Relaxed structures: Fm-3m Ag(100) on Pm-3m RuAl(100)

1 cell of Ag(100) on 1 of RuAl(100), with [01-1] along [010]; the film is strained by +3.2% and +3.2% in the plane and −4.4% along its normal. The learned potential PET-MAD placed the film on the substrate, for up to three pairs of terminations. DFT then relaxed up to 6 Å on each side of the interface, with the rest of the substrate held and the rest of the film rigid, and the same atoms of each slab alone.

The interface (6 Ag, 4 Al and 4 Ru atoms), relaxed in r2SCAN+rVV10:
14
Lattice="2.9786 0 0 0 2.9786 0 0 0 35.84" pbc="T T F"
Al 1.49 1.49 7.075
Ru 0.001 2.977 8.341
Al 1.49 1.489 9.898
Ru 0 2.978 11.347
Al 1.489 1.489 12.828
Ru 2.978 0 14.309
Al 1.488 1.49 15.784
Ru 2.977 0.001 17.214
Ag 1.488 1.49 19.111
Ag 2.976 0.001 21.023
Ag 1.486 1.49 22.968
Ag 2.976 0.001 24.93
Ag 1.484 1.489 26.89
Ag 2.972 0.001 28.799

The strained slab of Fm-3m Ag(100) alone (6 Ag atoms), relaxed in r2SCAN+rVV10:
6
Lattice="2.9786 0 0 0 2.9786 0 0 0 23.04" pbc="T T F"
Ag 1.486 1.489 6.669
Ag 2.975 2.978 8.565
Ag 1.486 1.489 10.521
Ag 2.976 2.978 12.491
Ag 1.485 1.487 14.451
Ag 2.973 0 16.36

The interface (6 Ag, 4 Al and 4 Ru atoms), relaxed in r2SCAN+rVV10:
14
Lattice="2.9786 0 0 0 2.9786 0 0 0 35.84" pbc="T T F"
Ru 0.003 0.002 7.112
Al 1.492 1.491 8.505
Ru 0.002 0.001 9.976
Al 1.49 1.49 11.47
Ru 0 0.001 12.928
Al 1.489 1.491 14.419
Ru 2.978 0.003 15.932
Al 1.488 1.492 17.269
Ag 2.977 0.005 19.037
Ag 1.488 1.496 20.99
Ag 2.976 0.01 22.927
Ag 1.487 1.499 24.876
Ag 2.974 0.009 26.835
Ag 1.483 1.5 28.744

The slab of Pm-3m RuAl(100) alone (4 Al and 4 Ru atoms), relaxed in r2SCAN+rVV10:
8
Lattice="2.9786 0 0 0 2.9786 0 0 0 24" pbc="T T F"
Ru 0.003 0.002 6.948
Al 1.492 1.491 8.341
Ru 0.002 0.001 9.813
Al 1.49 1.49 11.306
Ru 0 0 12.77
Al 1.49 1.489 14.245
Ru 0 0 15.806
Al 1.49 1.489 17.045
